Relaxed surfaces of RbN6Hf2Zr3 (P-3m1)

Miller indices refer to the conventional cell with roughly a = 3.3 Å, c = 17.2 Å. A slab's termination, or an adsorbate's site, needn't be the most stable one. Unless it was free, the lattice is the bulk crystal's, which may come from another functional.

A (0001) slab (4 Hf, 12 N, 2 Rb and 6 Zr atoms), relaxed in r2SCAN:
24
Lattice="3.2552 0 0 0 5.6382 0 0 0 33.2114" pbc="T T F"
Rb 0 0.079 8.069
N 0 1.856 10.303
N 1.628 4.725 10.253
Hf 0 3.748 11.146
Hf 1.628 0.951 11.226
N 1.628 2.831 12.65
N 0 5.63 12.672
Zr 0 1.885 13.995
Zr 1.628 4.697 13.983
N 1.628 0.939 15.26
N 0 3.76 15.26
Zr 0 0 16.603
Zr 1.628 2.819 16.609
N 0 1.88 17.952
N 1.628 4.697 17.951
Zr 1.628 0.934 19.216
Zr 0 3.76 19.229
N 1.628 2.827 20.539
N 0 5.626 20.562
Hf 0 1.868 21.986
Hf 1.628 4.71 22.065
N 1.628 0.963 22.908
N 0 3.732 22.958
Rb 1.628 2.74 25.143

A (01-13) slab (10 Hf, 30 N, 5 Rb and 15 Zr atoms), relaxed in r2SCAN with the first 23 atoms held:
60
Lattice="3.2552 0 0 -1.6276 19.2668 0 0 0 28.895" pbc="T T F"
N 0 13.099 12.174
Zr 1.628 14.664 12.455
N 0 16.291 12.706
Hf 1.628 17.98 12.927
N 1.628 4.954 13.016
Rb 0 2.475 13.181
N 0 19.263 13.346
Hf 0 6.237 13.435
N 1.628 7.926 13.656
Zr 0 9.553 13.907
N 1.628 11.117 14.188
Zr 0 12.727 14.448
N 1.628 14.337 14.707
Zr 0 15.901 14.988
N 1.628 17.528 15.239
N 0 6.191 15.549
Hf 0 19.217 15.46
Rb 1.628 3.712 15.714
N 0 1.234 15.879
Hf 1.628 7.474 15.968
N 0 9.163 16.189
Zr 1.628 10.79 16.44
N 0 12.355 16.721
Rb 0 1.433 5.917
N 1.628 2.941 7.628
Hf 0 3.986 8.317
N 1.628 5.708 8.694
Zr 0 7.185 9.03
N 1.628 8.741 9.103
Zr 0 10.285 9.544
N 1.628 11.909 9.614
Zr 0 13.435 10.036
Rb 1.627 1.04 10.058
N 1.628 15.029 10.152
N 0 3.742 10.387
Hf 0 16.596 10.589
N 1.628 17.912 10.792
Hf 1.628 4.986 10.899
N 0 6.715 11.12
Zr 1.628 8.383 11.429
N 0 9.934 11.697
Zr 1.628 11.512 11.946
Zr 1.628 13.949 16.953
N 0 15.526 17.207
Zr 1.628 17.066 17.449
N 0 18.699 17.769
Hf 0 1.246 18.012
N 1.628 7.567 18.101
Hf 0 8.865 18.297
N 1.628 2.44 18.457
N 1.628 10.435 18.746
Zr 0 12.023 18.86
Rb 0 5.186 19.042
N 1.628 13.547 19.289
Zr 0 15.15 19.351
N 1.628 16.703 19.75
Zr 0 18.311 19.863
N 0 0.427 20.176
Hf 1.628 2.282 20.592
N 0 3.295 21.053
